Relaxed structures from a DFT study of an adlayer of acac on Ni/Si-terminated NiSi(111)

They can include metastable forms and reference structures, such as a clean host or a free molecule. Learned potentials proposed many of the starting structures, and made any amorphous part.

A slab (C10H14Ni56O4Si64), relaxed in rev-vdW-DF2 with the first 68 atoms held:
148
Lattice="12.7812 0 0 -2.3901 12.0786 0 0 0 27.5" pbc="T T F"
Si 12.391 1.375 6
Si 5.402 4.395 6
Si 11.195 7.415 6
Si 4.207 10.434 6
Ni 7.761 0.351 6.214
Ni 0.773 3.371 6.214
Ni 6.566 6.391 6.214
Ni -0.422 9.41 6.214
Si 2.795 2.331 6.349
Si 8.588 5.351 6.349
Si 1.6 8.37 6.349
Si 7.393 11.39 6.349
Si 8.068 2.721 6.425
Si 1.08 5.741 6.425
Si 6.873 8.76 6.425
Si -0.115 11.78 6.425
Ni 10.09 1.681 6.56
Ni 3.102 4.701 6.56
Ni 8.895 7.721 6.56
Ni 1.907 10.74 6.56
Si 5.46 0.657 6.774
Si 11.253 3.677 6.774
Si 4.265 6.697 6.774
Si 10.058 9.716 6.774
Ni 4.741 2.824 7.511
Ni 10.534 5.844 7.511
Ni 3.546 8.863 7.511
Ni 9.339 11.883 7.511
Ni 1.213 1.257 7.78
Ni 7.007 4.277 7.78
Ni 0.018 7.296 7.78
Ni 5.811 10.316 7.78
Si 7.483 0.404 8.517
Si 0.494 3.424 8.517
Si 6.288 6.443 8.517
Si -0.701 9.463 8.517
Ni 8.646 2.4 8.731
Ni 1.658 5.42 8.731
Ni 7.451 8.439 8.731
Ni 0.463 11.459 8.731
Si 10.668 1.36 8.866
Si 3.16 1.75 8.942
Si 3.68 4.379 8.866
Si 8.953 4.77 8.942
Si 9.473 7.399 8.866
Si 1.965 7.789 8.942
Si 2.485 10.419 8.866
Si 7.758 10.809 8.942
Ni 5.182 0.71 9.077
Ni 10.975 3.73 9.077
Ni 3.987 6.749 9.077
Ni 9.78 9.769 9.077
Si 6.345 2.706 9.291
Si -0.643 5.725 9.291
Si 5.15 8.745 9.291
Si -1.838 11.765 9.291
Ni -0.167 1.853 10.028
Ni 5.627 4.873 10.028
Ni -1.362 7.892 10.028
Ni 4.432 10.912 10.028
Ni 9.087 0.286 10.296
Ni 2.099 3.305 10.296
Ni 7.892 6.325 10.296
Ni 0.903 9.345 10.296
Si 8.368 2.453 11.033
Si 1.38 5.472 11.033
Si 7.173 8.492 11.033
Si 0.185 11.512 11.033
Ni 3.722 1.443 11.247
Ni 9.531 4.468 11.237
Ni 2.547 7.46 11.212
Ni 8.33 10.484 11.242
Si 5.737 0.353 11.411
Si 11.024 0.775 11.427
Si 11.549 3.414 11.403
Si 4.046 3.813 11.412
Si 4.574 6.428 11.419
Si 10.347 9.413 11.412
Ni 6.057 2.721 11.547
Si 9.851 6.807 11.472
Si 2.842 9.816 11.488
Ni -2.133 11.768 11.541
Ni -0.906 5.755 11.576
Ni 4.877 8.77 11.576
Si 1.43 1.703 11.828
Si 7.251 4.724 11.78
Si 0.26 7.766 11.779
Si 6.033 10.789 11.773
Ni 7.679 0.89 12.53
Ni -0.487 9.944 12.537
Ni 0.648 3.939 12.687
Ni 6.448 6.958 12.689
Ni 9.922 2.302 12.813
Ni 2.969 5.371 12.814
Ni 8.754 8.375 12.829
Ni 1.762 11.395 12.843
Ni 11.511 0.387 13.619
Si 3.433 1.38 13.619
Ni 4.566 3.452 13.596
Si 9.247 4.405 13.627
Si 2.238 7.415 13.61
Si 7.96 10.388 13.641
Ni 10.403 6.48 13.678
Ni 3.388 9.525 13.693
Si 6.491 2.352 13.929
Si 11.85 2.688 13.915
Si -1.71 11.389 13.909
Ni 6.905 4.615 13.961
Si 4.884 5.731 14.037
Ni -0.11 7.731 13.964
Si 10.695 8.86 14.007
Ni 5.654 10.796 13.959
Si 3.689 11.917 14.029
Ni 1.111 1.6 14.081
Si 5.473 8.574 14.084
Si 9.323 0.559 14.227
Si 2.396 3.649 14.183
Si -0.329 5.502 14.171
Si 8.172 6.64 14.229
Si 1.165 9.593 14.235
O 5.442 7.944 15.635
C 12.027 3.368 15.727
O -0.328 4.743 15.689
C 5.007 6.578 15.813
O 2.289 3.746 15.878
O 8.045 6.986 15.879
C 0.322 2.39 16.158
H 9.973 3.816 16.208
H 2.949 7.189 16.15
C 1.676 2.588 16.303
C 6.065 5.785 16.531
H -0.069 1.476 16.613
H 3.519 1.514 16.582
C 10.81 3.235 16.622
C 3.733 6.6 16.649
H 10.487 2.185 16.698
C 7.386 6.079 16.667
H 3.348 5.586 16.82
C 2.566 1.694 17.107
H 5.681 4.994 17.183
H 2.085 0.733 17.331
H 9.249 5.318 17.417
H 11.039 3.611 17.633
H 3.947 7.078 17.619
C 8.237 5.544 17.773
H 2.81 2.203 18.055
H 7.791 4.655 18.237
H 8.339 6.324 18.547

A slab (C15H21Ni56O6Si64), relaxed in rev-vdW-DF2 with the first 68 atoms held:
162
Lattice="12.7812 0 0 -2.3901 12.0786 0 0 0 27.5" pbc="T T F"
Si 12.391 1.375 6
Si 5.402 4.395 6
Si 11.195 7.415 6
Si 4.207 10.434 6
Ni 7.761 0.351 6.214
Ni 0.773 3.371 6.214
Ni 6.566 6.391 6.214
Ni -0.422 9.41 6.214
Si 2.795 2.331 6.349
Si 8.588 5.351 6.349
Si 1.6 8.37 6.349
Si 7.393 11.39 6.349
Si 8.068 2.721 6.425
Si 1.08 5.741 6.425
Si 6.873 8.76 6.425
Si -0.115 11.78 6.425
Ni 10.09 1.681 6.56
Ni 3.102 4.701 6.56
Ni 8.895 7.721 6.56
Ni 1.907 10.74 6.56
Si 5.46 0.657 6.774
Si 11.253 3.677 6.774
Si 4.265 6.697 6.774
Si 10.058 9.716 6.774
Ni 4.741 2.824 7.511
Ni 10.534 5.844 7.511
Ni 3.546 8.863 7.511
Ni 9.339 11.883 7.511
Ni 1.213 1.257 7.78
Ni 7.007 4.277 7.78
Ni 0.018 7.296 7.78
Ni 5.811 10.316 7.78
Si 7.483 0.404 8.517
Si 0.494 3.424 8.517
Si 6.288 6.443 8.517
Si -0.701 9.463 8.517
Ni 8.646 2.4 8.731
Ni 1.658 5.42 8.731
Ni 7.451 8.439 8.731
Ni 0.463 11.459 8.731
Si 10.668 1.36 8.866
Si 3.16 1.75 8.942
Si 3.68 4.379 8.866
Si 8.953 4.77 8.942
Si 9.473 7.399 8.866
Si 1.965 7.789 8.942
Si 2.485 10.419 8.866
Si 7.758 10.809 8.942
Ni 5.182 0.71 9.077
Ni 10.975 3.73 9.077
Ni 3.987 6.749 9.077
Ni 9.78 9.769 9.077
Si 6.345 2.706 9.291
Si -0.643 5.725 9.291
Si 5.15 8.745 9.291
Si -1.838 11.765 9.291
Ni -0.167 1.853 10.028
Ni 5.627 4.873 10.028
Ni -1.362 7.892 10.028
Ni 4.432 10.912 10.028
Ni 9.087 0.286 10.296
Ni 2.099 3.305 10.296
Ni 7.892 6.325 10.296
Ni 0.903 9.345 10.296
Si 8.368 2.453 11.033
Si 1.38 5.472 11.033
Si 7.173 8.492 11.033
Si 0.185 11.512 11.033
Ni 3.747 1.421 11.215
Ni 8.324 10.507 11.246
Ni 9.519 4.472 11.275
Ni 2.55 7.494 11.255
Si 5.767 0.375 11.402
Si 11.541 3.382 11.406
Si 4.045 3.771 11.448
Si 4.557 6.417 11.403
Si 9.835 6.844 11.382
Si 10.346 9.461 11.384
Si 2.859 9.829 11.425
Si 11.048 0.767 11.476
Ni -0.932 5.736 11.532
Ni 6.072 2.711 11.553
Ni 4.875 8.762 11.566
Ni -2.096 11.8 11.57
Si 1.46 1.726 11.765
Si 7.215 4.75 11.827
Si 0.272 7.728 11.816
Si 6.048 10.786 11.833
Ni 0.716 3.886 12.508
Ni -0.523 9.928 12.574
Ni 7.653 0.922 12.682
Ni 6.43 6.977 12.691
Ni 9.972 2.355 12.833
Ni 2.94 5.306 12.812
Ni 8.767 8.4 12.806
Ni 1.739 11.36 12.783
Ni 10.329 6.41 13.536
Si 3.432 1.337 13.606
Si 9.166 4.378 13.638
Si 2.252 7.387 13.645
Ni 3.345 9.46 13.65
Si 8.068 10.452 13.632
Ni 11.671 0.418 13.685
Ni 4.601 3.419 13.654
Ni 1.103 1.718 13.948
Si -0.547 5.278 13.88
Si 10.717 8.714 13.923
Si 11.914 2.81 14.035
Si 4.819 5.759 13.953
Ni -0.071 7.551 14.019
Si -1.352 11.568 14.012
Si 3.633 11.788 13.952
Si 6.686 2.513 14.089
Ni 6.889 4.759 14.085
Si 5.432 8.551 14.117
Ni 5.717 10.791 14.076
Si 9.457 0.648 14.209
Si 2.385 3.549 14.216
Si 8.2 6.728 14.202
Si 1.111 9.645 14.204
O 6.748 1.834 15.642
C 6.244 0.487 15.737
O 5.489 7.86 15.672
O 0.485 10.181 15.682
C -0.886 10.614 15.72
C 5.03 6.496 15.753
C 10.913 9.382 15.767
O 9.317 0.771 15.903
O 8.099 6.858 15.903
O -0.408 7.537 16.069
C 4.902 11.549 16.142
C 6.107 5.506 16.153
H 9.96 9.727 16.192
H 4.29 1.169 16.326
C 7.47 5.686 16.289
H 3.038 7.095 16.341
C 6.267 11.7 16.288
H 5.716 4.584 16.593
H 9.323 4.627 16.563
C -1.301 8.262 16.555
H 4.485 10.637 16.579
H 8.073 10.587 16.579
C 5.065 0.477 16.692
H 3.433 5.403 16.748
C 3.838 6.426 16.693
H 1.983 0.329 16.826
H 2.231 11.554 16.779
C -1.05 11.521 16.931
H -2.091 11.868 17.012
C 8.348 4.748 17.061
C 7.108 10.75 17.084
H 7.881 3.762 17.183
H 6.608 9.784 17.23
H 5.39 0.821 17.69
H 4.136 6.745 17.706
H 9.888 7.671 17.806
C 10.947 7.965 17.92
H -0.768 10.995 17.859
H 8.543 5.186 18.056
H 7.327 11.209 18.064
H -1.271 7.151 18.393
H 10.962 8.867 18.552

A slab (C15H21Ni56O6Si64), relaxed in rev-vdW-DF2 with the first 68 atoms held:
162
Lattice="12.7812 0 0 -2.3901 12.0786 0 0 0 27.5" pbc="T T F"
Si 12.391 1.375 6
Si 5.402 4.395 6
Si 11.195 7.415 6
Si 4.207 10.434 6
Ni 7.761 0.351 6.214
Ni 0.773 3.371 6.214
Ni 6.566 6.391 6.214
Ni -0.422 9.41 6.214
Si 2.795 2.331 6.349
Si 8.588 5.351 6.349
Si 1.6 8.37 6.349
Si 7.393 11.39 6.349
Si 8.068 2.721 6.425
Si 1.08 5.741 6.425
Si 6.873 8.76 6.425
Si -0.115 11.78 6.425
Ni 10.09 1.681 6.56
Ni 3.102 4.701 6.56
Ni 8.895 7.721 6.56
Ni 1.907 10.74 6.56
Si 5.46 0.657 6.774
Si 11.253 3.677 6.774
Si 4.265 6.697 6.774
Si 10.058 9.716 6.774
Ni 4.741 2.824 7.511
Ni 10.534 5.844 7.511
Ni 3.546 8.863 7.511
Ni 9.339 11.883 7.511
Ni 1.213 1.257 7.78
Ni 7.007 4.277 7.78
Ni 0.018 7.296 7.78
Ni 5.811 10.316 7.78
Si 7.483 0.404 8.517
Si 0.494 3.424 8.517
Si 6.288 6.443 8.517
Si -0.701 9.463 8.517
Ni 8.646 2.4 8.731
Ni 1.658 5.42 8.731
Ni 7.451 8.439 8.731
Ni 0.463 11.459 8.731
Si 10.668 1.36 8.866
Si 3.16 1.75 8.942
Si 3.68 4.379 8.866
Si 8.953 4.77 8.942
Si 9.473 7.399 8.866
Si 1.965 7.789 8.942
Si 2.485 10.419 8.866
Si 7.758 10.809 8.942
Ni 5.182 0.71 9.077
Ni 10.975 3.73 9.077
Ni 3.987 6.749 9.077
Ni 9.78 9.769 9.077
Si 6.345 2.706 9.291
Si -0.643 5.725 9.291
Si 5.15 8.745 9.291
Si -1.838 11.765 9.291
Ni -0.167 1.853 10.028
Ni 5.627 4.873 10.028
Ni -1.362 7.892 10.028
Ni 4.432 10.912 10.028
Ni 9.087 0.286 10.296
Ni 2.099 3.305 10.296
Ni 7.892 6.325 10.296
Ni 0.903 9.345 10.296
Si 8.368 2.453 11.033
Si 1.38 5.472 11.033
Si 7.173 8.492 11.033
Si 0.185 11.512 11.033
Ni 3.743 1.453 11.243
Ni 9.539 4.464 11.238
Ni 2.548 7.46 11.222
Ni 8.324 10.496 11.242
Si 5.756 0.385 11.395
Si 11.034 0.794 11.413
Si 11.566 3.413 11.418
Si 4.057 3.792 11.441
Si 4.561 6.395 11.438
Si 10.34 9.414 11.416
Si 2.852 9.815 11.42
Si 9.846 6.812 11.473
Ni 4.876 8.736 11.549
Ni -2.123 11.777 11.548
Ni 6.08 2.724 11.557
Ni -0.91 5.751 11.577
Si 1.459 1.699 11.773
Si 7.259 4.733 11.754
Si 0.253 7.766 11.764
Si 6.03 10.78 11.804
Ni -0.496 9.941 12.535
Ni 7.631 0.932 12.685
Ni 0.672 3.924 12.675
Ni 6.451 6.945 12.682
Ni 9.967 2.367 12.812
Ni 2.959 5.325 12.828
Ni 8.743 8.38 12.847
Ni 1.741 11.345 12.792
Ni 11.558 0.423 13.594
Si 3.455 1.347 13.633
Ni 4.606 3.411 13.637
Si 9.209 4.406 13.628
Si 2.19 7.356 13.605
Ni 3.39 9.443 13.599
Si 8.018 10.448 13.606
Ni 10.389 6.49 13.667
Ni 6.88 4.663 13.918
Ni -0.127 7.767 13.943
Si -1.704 11.381 13.938
Si 3.637 11.762 13.912
Ni 1.119 1.56 13.954
Si 11.897 2.701 14.012
Si 5.506 8.571 14.012
Si 10.68 8.868 14.02
Ni 5.722 10.799 14.044
Si -0.28 5.552 14.076
Si 4.853 5.726 14.069
Si 9.402 0.689 14.196
Si 6.625 2.449 14.162
Si 2.398 3.58 14.219
Si 1.19 9.585 14.203
Si 8.167 6.623 14.259
O -0.275 4.895 15.62
O 5.449 8.013 15.596
C 6.239 0.344 15.728
O 6.662 1.722 15.698
C 12.051 3.533 15.788
C 4.942 6.675 15.82
O 9.29 0.75 15.895
O 2.301 3.882 15.885
O 8.028 6.873 15.927
H 10.03 4.19 16.093
H 2.921 7.433 16.079
C 4.94 11.434 16.095
C 6.299 11.636 16.248
H 4.194 0.764 16.254
C 0.302 2.714 16.512
H 4.565 10.493 16.509
H 8.169 10.608 16.518
C 5.046 0.192 16.65
C 10.779 3.578 16.614
C 5.933 5.88 16.608
C 3.644 6.794 16.608
C 1.622 2.989 16.669
C 7.273 6.036 16.719
H 2.347 11.216 16.725
H 10.361 2.576 16.78
H 3.183 5.811 16.773
C 7.188 10.705 17.012
H 6.737 9.711 17.122
H -0.106 1.929 17.156
H 5.489 5.133 17.273
H 8.432 4.356 17.404
H 3.47 2.237 17.467
H 10.992 4.055 17.585
H 3.858 7.266 17.583
H 5.291 0.565 17.659
C 2.447 2.456 17.795
C 8.061 5.322 17.777
H 7.371 11.14 18.011
H 8.932 5.928 18.064
H 1.995 1.561 18.242
H 2.519 3.231 18.578
H 7.446 5.126 18.663

A slab (C15H21Ni56O6Si64), relaxed in rev-vdW-DF2 with the first 68 atoms held:
162
Lattice="12.7812 0 0 -2.3901 12.0786 0 0 0 27.5" pbc="T T F"
Si 12.391 1.375 6
Si 5.402 4.395 6
Si 11.195 7.415 6
Si 4.207 10.434 6
Ni 7.761 0.351 6.214
Ni 0.773 3.371 6.214
Ni 6.566 6.391 6.214
Ni -0.422 9.41 6.214
Si 2.795 2.331 6.349
Si 8.588 5.351 6.349
Si 1.6 8.37 6.349
Si 7.393 11.39 6.349
Si 8.068 2.721 6.425
Si 1.08 5.741 6.425
Si 6.873 8.76 6.425
Si -0.115 11.78 6.425
Ni 10.09 1.681 6.56
Ni 3.102 4.701 6.56
Ni 8.895 7.721 6.56
Ni 1.907 10.74 6.56
Si 5.46 0.657 6.774
Si 11.253 3.677 6.774
Si 4.265 6.697 6.774
Si 10.058 9.716 6.774
Ni 4.741 2.824 7.511
Ni 10.534 5.844 7.511
Ni 3.546 8.863 7.511
Ni 9.339 11.883 7.511
Ni 1.213 1.257 7.78
Ni 7.007 4.277 7.78
Ni 0.018 7.296 7.78
Ni 5.811 10.316 7.78
Si 7.483 0.404 8.517
Si 0.494 3.424 8.517
Si 6.288 6.443 8.517
Si -0.701 9.463 8.517
Ni 8.646 2.4 8.731
Ni 1.658 5.42 8.731
Ni 7.451 8.439 8.731
Ni 0.463 11.459 8.731
Si 10.668 1.36 8.866
Si 3.16 1.75 8.942
Si 3.68 4.379 8.866
Si 8.953 4.77 8.942
Si 9.473 7.399 8.866
Si 1.965 7.789 8.942
Si 2.485 10.419 8.866
Si 7.758 10.809 8.942
Ni 5.182 0.71 9.077
Ni 10.975 3.73 9.077
Ni 3.987 6.749 9.077
Ni 9.78 9.769 9.077
Si 6.345 2.706 9.291
Si -0.643 5.725 9.291
Si 5.15 8.745 9.291
Si -1.838 11.765 9.291
Ni -0.167 1.853 10.028
Ni 5.627 4.873 10.028
Ni -1.362 7.892 10.028
Ni 4.432 10.912 10.028
Ni 9.087 0.286 10.296
Ni 2.099 3.305 10.296
Ni 7.892 6.325 10.296
Ni 0.903 9.345 10.296
Si 8.368 2.453 11.033
Si 1.38 5.472 11.033
Si 7.173 8.492 11.033
Si 0.185 11.512 11.033
Ni 3.733 1.446 11.249
Ni 9.536 4.444 11.226
Ni 2.532 7.482 11.244
Ni 8.346 10.512 11.242
Si 5.768 0.398 11.415
Si 11.049 0.767 11.42
Si 11.55 3.386 11.41
Si 4.562 6.409 11.402
Si 9.84 6.793 11.429
Si 10.355 9.438 11.399
Si 2.849 9.859 11.413
Si 4.056 3.795 11.457
Ni -0.915 5.725 11.549
Ni 4.867 8.764 11.548
Ni -2.103 11.774 11.548
Ni 6.08 2.732 11.575
Si 1.452 1.717 11.829
Si 7.244 4.744 11.768
Si 0.236 7.765 11.809
Si 6.063 10.758 11.767
Ni 6.503 6.919 12.533
Ni 7.654 0.902 12.677
Ni 0.666 3.931 12.662
Ni -0.549 9.995 12.689
Ni 9.936 2.289 12.799
Ni 2.971 5.393 12.812
Ni 8.732 8.317 12.8
Ni 1.784 11.434 12.817
Ni 11.601 0.388 13.612
Si 3.439 1.409 13.64
Si 9.194 4.327 13.625
Ni 10.387 6.412 13.617
Si 2.219 7.429 13.608
Ni 3.374 9.478 13.59
Si 8.054 10.4 13.631
Ni 4.618 3.485 13.65
Ni 6.873 4.734 13.95
Si 5.284 8.355 13.936
Si 10.628 8.745 13.914
Ni 5.719 10.608 13.943
Si 11.83 2.712 13.962
Si -0.29 5.538 14.03
Si 4.907 5.856 14.017
Si 3.72 11.748 14.014
Ni 1.121 1.713 14.07
Si 6.697 2.515 14.096
Ni -0.075 7.77 14.056
Si 9.384 0.55 14.201
Si 2.422 3.688 14.21
Si 8.184 6.555 14.21
Si 1.22 9.745 14.193
Si -1.527 11.543 14.152
O 6.665 1.852 15.64
O -0.267 4.898 15.592
C 12.038 3.543 15.715
C 10.832 9.427 15.723
O -1.522 10.804 15.689
C 6.258 0.472 15.801
O 9.283 0.88 15.861
O 2.31 3.964 15.901
O 1.102 9.809 15.892
H 4.176 0.972 16.1
C -0.865 8.432 16.101
C 0.349 2.607 16.215
C 0.495 8.621 16.248
H 8.788 9.859 16.244
H 10.06 4.192 16.291
C 1.651 2.952 16.519
H -1.251 7.5 16.524
H 2.357 7.578 16.521
C 4.925 11.769 16.534
C 4.987 0.451 16.629
C 9.636 9.283 16.642
C 10.868 3.554 16.685
H 9.32 8.23 16.717
C 6.239 12.072 16.672
H -0.037 1.74 16.76
H 10.464 2.547 16.84
H 2.264 11.502 16.829
C 1.379 7.689 17.018
H 0.92 6.699 17.137
H 4.54 10.991 17.198
H 3.472 2.435 17.529
H 8.106 11.355 17.458
H 5.174 0.967 17.585
C 2.391 2.333 17.661
H 11.2 3.974 17.65
H 9.881 9.654 17.652
H 2.12 1.275 17.788
C 7.088 11.577 17.799
H 1.569 8.13 18.012
H 6.651 10.691 18.278
H 9.558 0.295 18.56
H 2.11 2.868 18.584

A slab (C15H21Ni56O6Si64), relaxed in rev-vdW-DF2 with the first 68 atoms held:
162
Lattice="12.7812 0 0 -2.3901 12.0786 0 0 0 27.5" pbc="T T F"
Si 12.391 1.375 6
Si 5.402 4.395 6
Si 11.195 7.415 6
Si 4.207 10.434 6
Ni 7.761 0.351 6.214
Ni 0.773 3.371 6.214
Ni 6.566 6.391 6.214
Ni -0.422 9.41 6.214
Si 2.795 2.331 6.349
Si 8.588 5.351 6.349
Si 1.6 8.37 6.349
Si 7.393 11.39 6.349
Si 8.068 2.721 6.425
Si 1.08 5.741 6.425
Si 6.873 8.76 6.425
Si -0.115 11.78 6.425
Ni 10.09 1.681 6.56
Ni 3.102 4.701 6.56
Ni 8.895 7.721 6.56
Ni 1.907 10.74 6.56
Si 5.46 0.657 6.774
Si 11.253 3.677 6.774
Si 4.265 6.697 6.774
Si 10.058 9.716 6.774
Ni 4.741 2.824 7.511
Ni 10.534 5.844 7.511
Ni 3.546 8.863 7.511
Ni 9.339 11.883 7.511
Ni 1.213 1.257 7.78
Ni 7.007 4.277 7.78
Ni 0.018 7.296 7.78
Ni 5.811 10.316 7.78
Si 7.483 0.404 8.517
Si 0.494 3.424 8.517
Si 6.288 6.443 8.517
Si -0.701 9.463 8.517
Ni 8.646 2.4 8.731
Ni 1.658 5.42 8.731
Ni 7.451 8.439 8.731
Ni 0.463 11.459 8.731
Si 10.668 1.36 8.866
Si 3.16 1.75 8.942
Si 3.68 4.379 8.866
Si 8.953 4.77 8.942
Si 9.473 7.399 8.866
Si 1.965 7.789 8.942
Si 2.485 10.419 8.866
Si 7.758 10.809 8.942
Ni 5.182 0.71 9.077
Ni 10.975 3.73 9.077
Ni 3.987 6.749 9.077
Ni 9.78 9.769 9.077
Si 6.345 2.706 9.291
Si -0.643 5.725 9.291
Si 5.15 8.745 9.291
Si -1.838 11.765 9.291
Ni -0.167 1.853 10.028
Ni 5.627 4.873 10.028
Ni -1.362 7.892 10.028
Ni 4.432 10.912 10.028
Ni 9.087 0.286 10.296
Ni 2.099 3.305 10.296
Ni 7.892 6.325 10.296
Ni 0.903 9.345 10.296
Si 8.368 2.453 11.033
Si 1.38 5.472 11.033
Si 7.173 8.492 11.033
Si 0.185 11.512 11.033
Ni 3.743 1.425 11.225
Ni 9.52 4.463 11.244
Ni 2.552 7.492 11.242
Ni 8.33 10.505 11.25
Si 5.756 0.367 11.41
Si 11.55 3.389 11.402
Si 4.046 3.774 11.429
Si 4.561 6.418 11.399
Si 9.837 6.839 11.413
Si 10.365 9.457 11.415
Si 2.866 9.826 11.42
Si 11.044 0.775 11.458
Ni 6.072 2.705 11.549
Ni -0.926 5.744 11.548
Ni 4.885 8.755 11.548
Ni -2.103 11.791 11.575
Si 1.451 1.725 11.768
Si 7.224 4.745 11.809
Si 0.27 7.738 11.767
Si 6.05 10.777 11.829
Ni 0.71 3.9 12.533
Ni 7.654 0.911 12.662
Ni 6.439 6.976 12.689
Ni -0.53 9.961 12.676
Ni 9.958 2.373 12.812
Ni 2.939 5.298 12.8
Ni 8.771 8.413 12.817
Ni 1.752 11.348 12.799
Si 3.401 1.308 13.624
Ni 4.593 3.394 13.616
Si 9.206 4.409 13.608
Ni 10.361 6.457 13.59
Si 2.262 7.38 13.631
Ni 3.417 9.447 13.613
Si 8.037 10.468 13.641
Ni 11.606 0.465 13.651
Ni 1.079 1.714 13.95
Si -0.51 5.335 13.936
Si 4.834 5.727 13.914
Ni -0.074 7.588 13.944
Si 6.697 2.52 14.028
Si 11.895 2.836 14.017
Si 10.708 8.727 14.012
Si 3.645 11.772 13.961
Ni 6.912 4.751 14.056
Ni 5.717 10.772 14.069
Si -1.486 11.573 14.095
Si 9.409 0.669 14.212
Si 2.39 3.535 14.21
Si 8.207 6.725 14.194
Si 5.461 8.523 14.152
Si 1.2 9.608 14.201
O 6.716 1.881 15.591
O -1.517 10.909 15.638
C 6.238 0.527 15.714
C 5.037 6.409 15.723
O 5.468 7.785 15.689
C 10.857 9.529 15.798
O 9.291 0.944 15.902
O 8.089 6.787 15.893
O 1.101 9.936 15.862
C 6.12 5.412 16.1
H 8.775 10.027 16.096
C 7.481 5.599 16.247
H 2.995 6.846 16.245
C 4.936 11.671 16.219
H 4.261 1.185 16.284
H 5.733 4.48 16.522
H 9.342 4.554 16.521
C -0.868 8.746 16.53
C 6.24 12.008 16.517
C 3.841 6.267 16.642
C 9.586 9.507 16.627
C 5.064 0.542 16.679
H 3.523 5.215 16.717
C 0.446 9.05 16.672
H 9.255 8.479 16.826
H 4.547 10.802 16.761
H 2.264 11.616 16.832
C 8.363 4.664 17.016
H 7.903 3.674 17.131
H -1.254 7.968 17.195
H 2.311 8.339 17.468
H 8.062 11.481 17.519
H 5.394 0.96 17.646
H 9.772 10.024 17.583
H 4.088 6.636 17.653
C 6.981 11.38 17.652
C 1.291 8.56 17.803
H 6.708 10.322 17.775
H 8.551 5.102 18.012
H 0.854 7.675 18.284
H 1.366 9.359 18.561
H 6.706 11.909 18.581
